Relaxed point defects in ZnBeSi2N4 (I-4)

Each is one defect in a periodic cell, named by the atoms that it adds and removes. Nearby atoms may have rearranged, and its site needn't be the most stable one. Unless it was free, the lattice is the bulk crystal's, which may come from another functional.

One interstitial B atom (BBe12N48Si24Zn12, charge +3), loosely relaxed in r2SCAN:
97
Lattice="-6.3597 -6.3597 -4.1283 6.3597 -6.3597 -4.1283 4.2398 -4.2398 8.2566" pbc="T T T"
N 1.188 -11.592 -7.156
Be -0.019 -10.601 -6.224
N 0.939 -9.374 -5.267
N 1.009 -13.635 -5.226
N -3.263 -9.415 -5.238
Zn 2.123 -10.598 -4.464
Si 0.036 -12.706 -4.155
Si 4.205 -8.491 -4.151
Si -0.019 -8.458 -4.133
Zn 6.339 -6.393 -4.114
N 3.32 -13.71 -3.016
N 1.036 -11.603 -2.953
N 3.207 -9.596 -2.952
N -0.959 -9.444 -3.036
N 5.115 -7.559 -3.007
N -3.305 -7.517 -3.041
N 0.925 -7.499 -3.02
N -0.927 -5.221 -3.035
N 3.32 -5.224 -3.019
B 2.12 -10.604 -2.186
Si -0.162 -10.587 -2.058
Si 4.406 -10.608 -2.06
Be -2.153 -8.471 -2.066
Be 6.383 -8.482 -2.071
Be 2.106 -8.298 -2.051
Si -4.225 -6.386 -2.102
Si 4.242 -6.358 -2.06
Si -0.007 -6.345 -2.065
Be -2.095 -4.248 -2.095
Be 2.116 -4.238 -2.065
Be 2.146 -12.902 -2.048
N 3.031 -11.425 -1.207
N 1.216 -9.774 -1.208
N 3.106 -15.779 -1.094
N -1.171 -11.541 -1.08
N 5.414 -9.647 -1.083
N -1.131 -7.305 -1.107
N 3.104 -7.281 -1.091
N -3.064 -5.473 -1.136
N 1.142 -5.437 -1.107
N 5.402 -5.42 -1.102
N -1.169 -3.069 -1.088
Zn 4.276 -12.769 0.022
Si 6.394 -10.596 0.01
Zn -0.029 -8.441 0.041
Zn 4.27 -8.44 0.021
Si -2.106 -6.38 -0.002
Si 2.118 -6.345 0.008
Zn 0.026 -4.236 -0.019
Zn 4.214 -4.247 -0.017
Si 2.117 -2.131 -0.007
Si 2.126 -10.594 0.123
N 3.039 -13.84 1.083
N 1.184 -11.586 1.117
N 5.41 -11.561 1.074
N -1.177 -9.634 1.092
N 3.071 -9.596 1.112
N 7.299 -9.621 1.118
N 1.204 -7.358 1.09
N 5.492 -7.28 1.114
N -1.159 -5.402 1.098
N 3.05 -5.381 1.107
N 1.19 -3.1 1.107
Si 6.344 -12.7 2.034
Si 2.117 -12.728 2.082
Be -0.02 -10.605 2.092
Be 4.256 -10.59 2.081
Be 8.485 -10.6 2.075
Si -2.111 -8.505 2.074
Si 2.124 -8.468 2.087
Si 6.37 -8.479 2.067
Be 0.032 -6.377 2.076
Be 4.215 -6.361 2.07
Si 2.12 -4.241 2.066
N 3.256 -11.778 3.02
N 7.46 -11.805 3.039
N 0.98 -9.409 3.02
N 5.223 -9.394 3.018
N -0.976 -7.556 3.015
N 7.51 -7.553 3.032
N 3.264 -7.542 3.026
N 0.983 -5.174 3.026
N 3.259 -3.314 3.03
Zn 2.115 -10.597 4.126
Zn 6.351 -10.576 4.129
Si 0.003 -8.491 4.127
Si 4.242 -8.473 4.128
Si 8.483 -8.495 4.134
Zn 2.119 -6.363 4.136
Zn 6.352 -6.372 4.142
Zn 2.123 -2.135 4.124
Si 4.205 -4.246 4.152
N 0.914 -7.501 5.234
N 5.161 -7.499 5.239
N 3.294 -5.223 5.255
Si 4.229 -6.365 6.204
N 5.368 -5.439 7.162

One interstitial B atom (BBe12N48Si24Zn12, charge +1), loosely relaxed in r2SCAN:
97
Lattice="-6.3597 -6.3597 -4.1283 6.3597 -6.3597 -4.1283 4.2398 -4.2398 8.2566" pbc="T T T"
N 1.205 -11.613 -7.139
Be 0.001 -10.615 -6.183
N 0.979 -13.69 -5.24
N -3.268 -9.442 -5.218
N 0.978 -9.401 -5.198
Zn 2.07 -10.696 -4.212
Zn -2.104 -10.598 -4.108
Si 4.232 -8.539 -4.083
Si -0.004 -8.436 -4.114
Zn -2.121 -6.374 -4.139
Zn 6.351 -6.403 -4.097
N 0.714 -7.171 -3.163
N 3.326 -13.747 -3.017
N 0.932 -11.81 -3.045
N 3.421 -9.764 -2.992
N -0.875 -9.46 -2.996
N -3.296 -7.53 -3.027
N 5.122 -7.546 -2.976
N 3.31 -5.22 -3.045
N -1.05 -5.104 -3.027
B 2.225 -9.291 -2.298
Be 1.925 -7.63 -2.254
Be 2.138 -12.794 -2.06
Si -0.012 -10.69 -2.1
Be -2.11 -8.494 -2.059
Si -4.229 -6.406 -2.064
Si 4.258 -6.316 -2.065
Si -0.138 -6.208 -2.062
Be -2.161 -4.208 -2.064
Be 2.1 -4.237 -2.064
Si 4.364 -10.814 -1.986
Be 6.361 -8.521 -2.045
N 1.279 -9.862 -1.184
N 3.122 -15.798 -1.098
N 3.164 -11.664 -1.06
N -1.14 -11.559 -1.109
N 5.387 -9.734 -1.077
N -1.136 -7.297 -1.116
N 3.085 -7.152 -1.093
N -3.091 -5.478 -1.09
N 1.095 -5.398 -1.099
N 5.401 -5.425 -1.102
N -1.148 -3.062 -1.071
Zn 0.064 -8.524 -0.09
Zn 4.189 -8.494 -0.066
Si 2.19 -10.732 0.035
Si 6.381 -10.632 0.035
Si -2.109 -6.415 0.016
Si 6.353 -6.406 -0.024
Si 2.088 -6.299 0.028
Zn -0.014 -4.234 0.047
Si 2.12 -2.144 0.011
Zn 4.302 -12.815 0.066
N 3.049 -13.901 1.117
N 1.189 -11.633 1.11
N 5.442 -11.599 1.135
N 3.051 -9.655 1.079
N -1.146 -9.64 1.067
N 7.293 -9.643 1.131
N 1.205 -7.377 1.067
N 5.403 -7.367 1.061
N -1.104 -5.508 1.117
N 3.04 -5.36 1.121
N 1.188 -3.109 1.127
Si 2.122 -8.509 2.041
Si 6.337 -8.482 2.045
Be 4.214 -6.383 2.043
Si 2.113 -12.766 2.077
Si 6.357 -12.739 2.088
Be 0.014 -10.626 2.063
Be 4.232 -10.614 2.065
Be 8.504 -10.615 2.079
Si -2.087 -8.521 2.061
Be 0.042 -6.442 2.064
Si 2.119 -4.24 2.093
N 3.235 -11.815 3.008
N 0.989 -9.431 3.013
N 5.179 -9.379 2.999
N -0.954 -7.601 3.03
N 7.496 -7.575 3.01
N 3.239 -7.546 2.993
N 0.99 -5.191 3.045
N 3.271 -3.322 3.038
N 7.485 -11.844 3.088
Zn 6.37 -10.52 4.023
Si 0.017 -8.518 4.137
Si 4.2 -8.455 4.116
Si 8.489 -8.492 4.111
Zn 2.119 -6.379 4.143
Zn 6.354 -6.395 4.125
Si 4.25 -4.262 4.127
Zn 2.118 -2.147 4.141
N 0.91 -7.509 5.247
N 5.151 -7.509 5.231
N 3.316 -5.232 5.243
Si 4.233 -6.374 6.211
N 5.378 -5.453 7.169

One interstitial B atom (BBe12N48Si24Zn12, charge -1), loosely relaxed in r2SCAN:
97
Lattice="-6.3597 -6.3597 -4.1283 6.3597 -6.3597 -4.1283 4.2398 -4.2398 8.2566" pbc="T T T"
N 1.165 -11.622 -7.16
Be 0.017 -10.623 -6.17
N -3.262 -9.429 -5.233
N 1.01 -9.429 -5.207
Si 0.005 -12.712 -4.105
Zn -2.118 -10.587 -4.098
Zn 2.279 -10.549 -4.143
Si -4.233 -8.484 -4.142
Si 0.029 -8.498 -4.117
Zn 6.313 -6.437 -4.111
Zn 2.103 -6.343 -4.109
Si 4.134 -8.483 -4.038
N -0.913 -5.351 -3.148
N 3.306 -13.719 -3
N 0.958 -11.733 -3.022
N -0.913 -9.457 -3.01
N -3.314 -7.537 -3.03
N 0.942 -7.516 -3.001
N 3.299 -5.212 -2.996
N 5.102 -7.48 -2.926
N 3.226 -9.388 -2.774
Be -2.261 -4.68 -2.227
Be 2.127 -12.723 -2.05
Si 0.024 -10.602 -2.062
Be -2.118 -8.473 -2.06
Si -4.329 -6.46 -2.078
Si -0.003 -6.373 -2.073
Be 2.114 -4.242 -2.062
Si 4.194 -10.583 -2.001
Be 2.089 -8.469 -1.956
Be 6.289 -8.486 -2.028
Si 4.217 -6.335 -2
N 3.101 -15.79 -1.086
N 3.091 -11.559 -1.055
N -1.132 -11.52 -1.106
N 5.375 -9.695 -1.055
N -1.136 -7.281 -1.093
N 7.261 -7.35 -1.094
N -3.235 -5.638 -1.099
N 1.119 -5.421 -1.102
N 5.382 -5.41 -1.062
B -1.791 -3.519 -1.092
N 1.111 -9.68 -1.046
N 3.081 -7.244 -1.028
N -0.745 -2.589 -0.876
Zn 0.023 -12.722 -0.026
Zn 4.252 -12.735 0.036
Si -2.107 -10.572 -0.017
Si 2.119 -10.607 0.023
Si 6.367 -10.615 0.03
Zn -0.005 -8.458 0.02
Zn 4.239 -8.469 0.015
Zn 8.469 -8.475 0.008
Si -2.153 -6.378 0.003
Si 2.096 -6.323 0.033
Zn -0.002 -4.254 0.024
N 3.057 -13.891 1.113
N 1.21 -11.599 1.111
N 5.454 -11.605 1.127
N -1.188 -9.605 1.1
N 3.043 -9.615 1.119
N 7.295 -9.62 1.113
N 1.177 -7.315 1.129
N 5.435 -7.33 1.128
N -1.248 -5.355 1.114
N 3.037 -5.356 1.129
N 1.192 -3.093 1.112
Si 2.131 -12.752 2.063
Si 6.408 -12.749 2.104
Be 0.065 -10.555 2.067
Be 4.258 -10.617 2.075
Be 8.478 -10.598 2.101
Si -2.13 -8.496 2.076
Si 2.123 -8.46 2.073
Si 6.365 -8.484 2.069
Be -0.015 -6.356 2.092
Be 4.242 -6.353 2.081
Si 2.112 -4.219 2.084
N 3.281 -11.838 3.011
N -0.824 -11.667 3
N 7.493 -11.722 3.04
N 0.989 -9.391 3.02
N 5.222 -9.403 3.02
N -0.998 -7.563 3.026
N 7.511 -7.57 3.034
N 3.263 -7.541 3.032
N 0.989 -5.168 3.047
N 3.264 -3.29 3.026
Zn 2.087 -10.673 4.055
Si -0.031 -8.504 4.124
Si 4.23 -8.491 4.124
Si 8.483 -8.503 4.144
Zn 2.132 -6.376 4.174
N 0.898 -7.534 5.197
N 5.175 -7.501 5.218
N 3.352 -5.198 5.213
Si 4.423 -6.218 6.148

One interstitial B atom (BBe12N48Si24Zn12, charge -3), loosely relaxed in r2SCAN:
97
Lattice="-6.3597 -6.3597 -4.1283 6.3597 -6.3597 -4.1283 4.2398 -4.2398 8.2566" pbc="T T T"
N 1.242 -11.557 -7.14
Be 0.034 -10.605 -6.154
N 1.047 -13.555 -5.228
N -3.27 -9.402 -5.23
N 1.038 -9.416 -5.202
Si 0.014 -12.701 -4.13
Zn -2.125 -10.588 -4.128
Si -4.245 -8.461 -4.14
Si 0.035 -8.481 -4.131
Si 4.349 -8.458 -4.083
Zn 2.264 -10.533 -3.991
N 3.263 -13.778 -3.083
N 5.219 -7.285 -3.081
N 0.957 -11.733 -3.037
N -0.896 -9.475 -3.047
N 3.181 -9.094 -3.013
N -3.303 -7.464 -3.049
N 0.898 -7.44 -3.041
N -0.934 -5.195 -3.044
N 3.263 -5.187 -3.023
B 4.553 -9.646 -2.388
Be 2.047 -12.824 -2.073
Si 0.039 -10.601 -2.079
Be -2.104 -8.495 -2.118
Be 2.096 -8.349 -2.069
Be 6.391 -8.295 -2.098
Si -0.015 -6.32 -2.061
Si 4.241 -6.294 -2.074
Be -2.075 -4.192 -2.076
Si -4.186 -6.311 -2.047
Be 2.064 -4.238 -2.045
Si 4.489 -11.364 -1.779
N -1.151 -7.365 -1.214
N -1.146 -3.005 -1.226
N 3.084 -15.751 -1.136
N -1.117 -11.509 -1.118
N 1.168 -9.694 -1.102
N 5.465 -9.191 -1.115
N 3.091 -7.189 -1.094
N -3.034 -5.406 -1.074
N 1.073 -5.39 -1.069
N 5.391 -5.4 -1.084
N 2.933 -11.844 -1.031
Si 6.105 -10.643 -0.218
Si -2.106 -6.494 -0.063
Zn 0.02 -12.732 -0.034
Si 2.136 -10.684 -0.04
Si -2.105 -10.574 -0.035
Zn 0.025 -8.474 -0.035
Zn 8.395 -8.545 -0.035
Zn 4.182 -8.398 0.03
Si 2.092 -6.302 -0.005
Zn 4.319 -12.801 0.146
Zn -0.329 -4.07 0.31
N 7.195 -9.668 1.02
N -1.026 -5.852 1.025
N 3.034 -13.916 1.138
N 1.179 -11.593 1.119
N 3.073 -9.683 1.067
N -1.172 -9.612 1.078
N 1.264 -7.397 1.075
N 5.434 -7.287 1.132
N 3.052 -5.357 1.101
N 1.237 -3.057 1.091
N 5.427 -11.581 1.213
Be 0.014 -10.603 2.045
Be 8.417 -10.598 1.99
Si -2.127 -8.491 2.041
Si 2.167 -8.522 2.032
Si 6.328 -8.531 2.008
Be 0.097 -6.491 2.044
Be 4.252 -6.342 2.05
Si 2.121 -4.207 2.044
Si 2.113 -12.743 2.063
Si 6.413 -12.687 2.093
Be 4.261 -10.641 2.067
N 3.258 -11.826 3.024
N 7.581 -11.752 2.987
N 1.018 -9.416 3.014
N 5.198 -9.42 3.017
N -0.975 -7.638 3.042
N 3.268 -7.556 3.006
N 7.454 -7.62 3.002
N 1.008 -5.153 2.964
N 3.286 -3.288 2.991
Zn 2.154 -10.606 4.115
Zn 6.391 -10.624 4.093
Zn -2.063 -10.51 4.07
Si 0.039 -8.486 4.13
Si 4.247 -8.474 4.114
Si 8.46 -8.493 4.117
Zn 2.112 -6.318 4.096
N 0.948 -7.479 5.212
N 5.178 -7.485 5.199
N 3.332 -5.189 5.178
Si 4.24 -6.344 6.147
N 5.386 -5.415 7.122

One interstitial B atom (BBe12N48Si24Zn12, charge -2, atomic moments summing to 0.5 μB), loosely relaxed in r2SCAN:
97
Lattice="-6.3597 -6.3597 -4.1283 6.3597 -6.3597 -4.1283 4.2398 -4.2398 8.2566" pbc="T T T"
N 1.243 -11.552 -7.143
Be 0.031 -10.61 -6.155
N 1.053 -13.555 -5.231
N -3.274 -9.407 -5.224
N 1.042 -9.415 -5.197
Si 4.291 -8.346 -4.163
Si 0.017 -12.703 -4.132
Zn -2.119 -10.593 -4.131
Si -4.242 -8.457 -4.137
Si 0.029 -8.484 -4.132
Zn 2.268 -10.533 -3.994
N 3.276 -13.774 -3.082
N 5.222 -7.322 -3.099
N 0.961 -11.735 -3.041
N -0.896 -9.478 -3.044
N 3.257 -9.089 -3.045
N -3.302 -7.47 -3.042
N 0.906 -7.448 -3.042
N -0.936 -5.191 -3.03
N 3.274 -5.199 -3.025
B 4.448 -9.64 -2.232
Be 2.04 -12.835 -2.071
Si 0.041 -10.606 -2.08
Be -2.101 -8.501 -2.11
Be 2.114 -8.355 -2.078
Be 6.44 -8.276 -2.093
Si -4.183 -6.308 -2.051
Si -0.016 -6.333 -2.066
Si 4.246 -6.306 -2.075
Be -2.089 -4.199 -2.052
Be 2.079 -4.233 -2.048
Si 4.469 -11.383 -1.747
N 5.465 -9.169 -1.153
N -1.147 -7.363 -1.203
N 3.084 -15.75 -1.14
N -1.117 -11.513 -1.116
N 1.19 -9.693 -1.123
N 3.092 -7.2 -1.103
N -3.034 -5.403 -1.077
N 1.078 -5.396 -1.069
N 5.394 -5.412 -1.093
N -1.137 -2.997 -1.126
N 2.926 -11.883 -1.018
Si 6.103 -10.645 -0.224
Si -2.106 -6.484 -0.061
Si 2.141 -10.692 -0.045
Si -2.106 -10.583 -0.031
Zn 0.03 -8.49 -0.04
Zn 8.405 -8.538 -0.033
Zn 4.186 -8.399 0.039
Si 2.103 -6.316 -0.003
Zn 4.31 -12.828 0.161
Zn -0.174 -4.186 0.18
N 7.183 -9.66 1.004
N -1.039 -5.784 1.021
N 3.026 -13.925 1.149
N 1.18 -11.593 1.118
N 3.075 -9.684 1.062
N -1.17 -9.617 1.077
N 1.256 -7.396 1.072
N 5.432 -7.288 1.127
N 3.048 -5.356 1.096
N 1.211 -3.055 1.093
N 5.413 -11.579 1.203
Be 0.02 -10.603 2.044
Be 8.409 -10.568 1.967
Si -2.121 -8.493 2.038
Si 2.164 -8.522 2.03
Si 6.319 -8.529 2.009
Be 0.094 -6.48 2.039
Si 2.119 -4.211 2.049
Si 2.11 -12.743 2.068
Si 6.391 -12.687 2.077
Be 4.249 -10.64 2.066
Be 4.253 -6.339 2.052
N 3.256 -11.824 3.028
N 7.545 -11.711 2.956
N 1.02 -9.416 3.015
N 5.186 -9.416 3.017
N -0.969 -7.628 3.034
N 3.263 -7.554 3.005
N 7.443 -7.625 3.005
N 1.004 -5.155 2.963
N 3.281 -3.295 2.994
Zn 2.152 -10.605 4.119
Zn 6.365 -10.594 4.098
Zn -2.058 -10.505 4.069
Si 0.045 -8.48 4.127
Si 4.239 -8.468 4.117
Si 8.458 -8.492 4.115
Zn 6.373 -6.374 4.103
Zn 2.112 -6.319 4.091
N 0.954 -7.476 5.222
N 5.163 -7.486 5.219
N 3.327 -5.2 5.191
Si 4.243 -6.336 6.171
N 5.391 -5.41 7.13

One interstitial B atom (BBe12N48Si24Zn12, atomic moments summing to 0.6 μB), loosely relaxed in r2SCAN:
97
Lattice="-6.3597 -6.3597 -4.1283 6.3597 -6.3597 -4.1283 4.2398 -4.2398 8.2566" pbc="T T T"
N 1.208 -11.621 -7.155
Be 0.012 -10.608 -6.199
N 0.974 -9.428 -5.277
N -3.255 -9.439 -5.216
Zn 2.026 -10.698 -4.209
Zn -2.096 -10.596 -4.104
Si 4.214 -8.548 -4.085
Zn -2.083 -6.398 -4.143
Zn 6.345 -6.405 -4.105
Si 0.133 -8.506 -4.017
N 0.746 -7.129 -3.123
N 3.325 -13.746 -3.017
N 0.924 -11.866 -3.033
N 3.41 -9.745 -3.039
N -0.906 -9.468 -2.977
N -3.293 -7.529 -3.03
N 5.116 -7.537 -2.987
N 3.314 -5.211 -3.04
N -1.05 -5.098 -3.018
B 2.023 -9.366 -2.459
Be 1.932 -7.675 -2.204
Be 2.126 -12.789 -2.064
Si 0.02 -10.68 -2.109
Be -2.102 -8.498 -2.067
Be 6.354 -8.514 -2.051
Si -4.227 -6.406 -2.069
Si 4.256 -6.313 -2.064
Be -2.167 -4.209 -2.064
Be 2.111 -4.227 -2.057
Si 4.328 -10.764 -2.011
Si -0.129 -6.19 -2.044
N 3.116 -15.795 -1.101
N -1.138 -11.569 -1.114
N 3.151 -11.64 -1.067
N 1.227 -9.858 -1.13
N 5.382 -9.72 -1.086
N -1.132 -7.285 -1.106
N 7.334 -7.334 -1.12
N 3.084 -7.143 -1.09
N -3.099 -5.481 -1.095
N 1.097 -5.373 -1.075
N 5.405 -5.427 -1.103
N -1.148 -3.054 -1.077
Zn 0.063 -8.521 -0.083
Zn 4.17 -8.498 -0.075
Zn 4.295 -12.799 0.043
Si 2.18 -10.712 0.039
Si 6.372 -10.622 0.024
Si -2.116 -6.402 0.017
Si 6.346 -6.419 -0.023
Si 2.091 -6.291 0.033
Si 2.129 -2.143 0.008
Zn -0.028 -4.219 0.06
N 3.056 -13.898 1.106
N 1.216 -11.636 1.136
N 5.443 -11.594 1.118
N 3.06 -9.656 1.094
N -1.148 -9.645 1.072
N 7.288 -9.638 1.125
N 1.208 -7.37 1.076
N 5.388 -7.383 1.056
N -1.12 -5.491 1.125
N 3.043 -5.358 1.127
N 1.193 -3.103 1.127
Si 2.129 -8.508 2.046
Si 6.331 -8.482 2.047
Si 2.159 -12.763 2.107
Si 6.353 -12.746 2.064
Be 0.028 -10.631 2.066
Be 4.24 -10.638 2.088
Be 8.494 -10.618 2.076
Si -2.09 -8.523 2.058
Be 0.032 -6.43 2.062
Be 4.226 -6.378 2.05
Si 2.123 -4.235 2.094
N 1.002 -9.439 3.016
N 5.185 -9.382 3.009
N -0.953 -7.605 3.025
N 7.49 -7.577 3.015
N 3.246 -7.546 2.998
N 0.989 -5.182 3.041
N 3.271 -3.319 3.044
N 3.3 -11.849 3.057
N 7.478 -11.844 3.072
Zn 6.381 -10.523 4.036
Si 0.023 -8.524 4.129
Si 4.205 -8.456 4.122
Si 8.487 -8.486 4.113
Zn 2.123 -6.374 4.134
Zn 6.369 -6.379 4.138
Si 4.258 -4.268 4.12
Zn 2.117 -2.142 4.14
N 0.919 -7.51 5.229
N 5.158 -7.506 5.233
N 3.317 -5.232 5.241
Si 4.235 -6.374 6.209
N 5.381 -5.455 7.167

One interstitial B atom (BBe12N48Si24Zn12, charge +2, atomic moments summing to 0.7 μB), loosely relaxed in r2SCAN:
97
Lattice="-6.3597 -6.3597 -4.1283 6.3597 -6.3597 -4.1283 4.2398 -4.2398 8.2566" pbc="T T T"
N 1.202 -11.609 -7.146
Be 0.008 -10.617 -6.195
N 0.98 -13.689 -5.242
N -3.271 -9.445 -5.228
N 0.985 -9.405 -5.198
Zn 2.063 -10.71 -4.223
Si -0.032 -8.465 -4.147
Si 4.252 -8.502 -4.115
Zn -2.135 -6.379 -4.14
N 0.776 -7.29 -3.134
N 3.318 -13.74 -3.018
N 0.933 -11.8 -3.038
N 3.352 -9.662 -2.977
N -0.892 -9.469 -3.011
N -3.301 -7.535 -3.029
N 5.139 -7.539 -2.99
N -1.018 -5.15 -3.034
N 3.316 -5.236 -3.04
B 2.216 -9.31 -2.176
Be 2.131 -12.794 -2.06
Si -0.043 -10.696 -2.114
Be -2.128 -8.502 -2.061
Be 6.372 -8.519 -2.054
Be 1.983 -7.501 -2.145
Si -4.234 -6.405 -2.073
Si -0.13 -6.26 -2.066
Si 4.296 -6.311 -2.068
Be -2.155 -4.227 -2.071
Be 2.108 -4.243 -2.072
Si 4.347 -10.777 -1.993
N 1.251 -9.814 -1.184
N 3.118 -15.796 -1.104
N -1.141 -11.557 -1.103
N 3.146 -11.631 -1.072
N 5.385 -9.723 -1.088
N -1.146 -7.31 -1.115
N 3.14 -7.166 -1.063
N -3.091 -5.475 -1.098
N 1.116 -5.452 -1.115
N 5.417 -5.419 -1.099
N -1.151 -3.073 -1.074
Zn 4.291 -12.804 0.047
Si 2.187 -10.722 0.049
Si 6.378 -10.633 0.027
Zn 0.026 -8.502 -0.045
Zn 4.227 -8.507 -0.025
Si -2.122 -6.412 0.01
Si 6.361 -6.407 -0.02
Zn -0.001 -4.249 0.025
Zn 4.243 -4.246 0.005
Si 2.118 -2.146 0.003
Zn 0.004 -0.031 0.01
Si 2.105 -6.307 0.055
N 3.048 -13.898 1.11
N 1.183 -11.627 1.101
N 5.437 -11.602 1.126
N -1.155 -9.643 1.073
N 3.049 -9.649 1.084
N 7.291 -9.645 1.122
N 1.205 -7.376 1.075
N 5.414 -7.361 1.075
N -1.138 -5.47 1.101
N 3.049 -5.361 1.128
N 1.188 -3.119 1.114
Si 6.346 -8.488 2.047
Si 2.106 -12.767 2.067
Si 6.359 -12.741 2.076
Be 0.004 -10.624 2.064
Be 4.238 -10.618 2.063
Be 8.505 -10.609 2.065
Si -2.095 -8.515 2.06
Si 2.121 -8.508 2.054
Be 0.028 -6.422 2.07
Be 4.22 -6.386 2.055
Si 2.117 -4.24 2.093
N 3.23 -11.813 3.004
N 0.985 -9.433 3.012
N 5.185 -9.392 3.002
N -0.958 -7.592 3.023
N 3.244 -7.552 3.001
N 7.496 -7.577 3.015
N 0.984 -5.193 3.036
N 3.267 -3.323 3.037
N 7.486 -11.836 3.072
Zn 6.374 -10.528 4.019
Si 0.013 -8.513 4.131
Si 4.208 -8.466 4.116
Si 8.49 -8.496 4.109
Zn 2.117 -6.379 4.137
Zn 6.348 -6.403 4.125
Si 4.24 -4.262 4.13
Zn 2.117 -2.147 4.139
N 0.917 -7.515 5.243
N 5.151 -7.52 5.234
N 3.313 -5.238 5.241
Si 4.235 -6.377 6.204
N 5.378 -5.456 7.161

One interstitial S atom (Be12N48SSi24Zn12, charge -2), loosely relaxed in r2SCAN:
97
Lattice="-6.3597 -6.3597 -4.1283 6.3597 -6.3597 -4.1283 4.2398 -4.2398 8.2566" pbc="T T T"
N 1.216 -11.626 -7.148
Be 0.058 -10.609 -6.169
N -0.89 -11.737 -5.238
N 1.017 -9.401 -5.192
Si 4.317 -8.53 -4.174
Zn 2.126 -10.624 -4.077
Si 0.042 -8.461 -4.076
Zn -2.113 -6.395 -4.146
N 3.897 -9.97 -3.488
N 0.763 -7.162 -3.196
N 3.318 -5.195 -3.051
N 3.305 -13.74 -3.017
N 0.913 -11.819 -3.014
N -0.879 -9.472 -2.979
N -3.311 -7.546 -3.047
N 5.158 -7.501 -3.014
N -1.03 -5.127 -3.042
Be 2.122 -12.759 -2.062
Si 4.312 -10.741 -2.077
S 2.204 -9.134 -2.078
Be -2.106 -8.496 -2.07
Be 6.328 -8.505 -2.06
Be 2.023 -7.409 -2.101
Si -4.224 -6.415 -2.06
Si 4.311 -6.271 -2.077
Si -0.121 -6.249 -2.078
Be -2.127 -4.196 -2.063
Be 2.108 -4.245 -2.07
Si -0.061 -10.727 -2.025
N -1.051 -2.995 -1.241
N 3.095 -15.788 -1.097
N 3.117 -11.639 -1.09
N 5.367 -9.721 -1.092
N -1.146 -7.301 -1.131
N 7.327 -7.33 -1.115
N -3.102 -5.516 -1.11
N 1.081 -5.401 -1.104
N 3.097 -3.134 -1.06
N 3.225 -6.936 -0.979
N 0.695 -10.193 -0.653
Zn 0.054 -8.48 -0.072
Zn 4.11 -8.512 -0.12
Si 2.125 -14.831 -0.018
Zn 4.269 -12.778 0.025
Zn 0.011 -12.686 -0.034
Si 2.095 -10.74 0.048
Si 6.345 -10.615 0.021
Zn 8.468 -8.49 0.015
Si -2.105 -6.405 0.02
Si 6.358 -6.394 -0.011
Zn -0.117 -4.224 0.028
Si 2.11 -2.166 -0.003
Zn 0.018 -0.029 -0.016
Si 2.08 -6.269 0.057
Zn 4.266 -4.277 0.057
N 5.383 -7.378 1.039
N 3.082 -13.918 1.121
N 5.433 -11.603 1.126
N 3.03 -9.683 1.095
N -1.217 -9.64 1.107
N 7.275 -9.631 1.114
N 1.215 -7.368 1.099
N 1.15 -3.106 1.112
N 1.235 -11.727 1.216
N -1.069 -5.601 1.169
N 2.993 -5.325 1.163
Be 0.029 -10.646 2.044
Si 2.116 -8.53 2.038
Si 6.324 -8.467 2.03
Be 4.153 -6.402 2.044
Si 2.148 -12.824 2.128
Si 6.372 -12.738 2.08
Be 4.223 -10.63 2.064
Be 8.495 -10.619 2.053
Si -2.115 -8.518 2.062
Be 0.034 -6.466 2.084
Si 2.084 -4.213 2.108
N 3.263 -11.855 3.045
N 7.534 -11.818 3.009
N 0.983 -9.443 3.014
N 5.191 -9.389 2.984
N 3.223 -7.582 3.001
N 7.49 -7.568 3.004
N 5.055 -5.3 2.966
N 3.254 -3.286 3.027
N -0.972 -7.621 3.05
N 0.981 -5.177 3.068
Zn 6.42 -10.552 4.007
Si 0.014 -8.53 4.136
Si 4.221 -8.472 4.106
Zn 2.125 -6.381 4.137
Si 4.238 -4.25 4.098
N 0.911 -7.516 5.231
N 5.202 -7.515 5.178
N 3.316 -5.211 5.205
Si 4.297 -6.344 6.116
N 5.411 -5.451 7.135
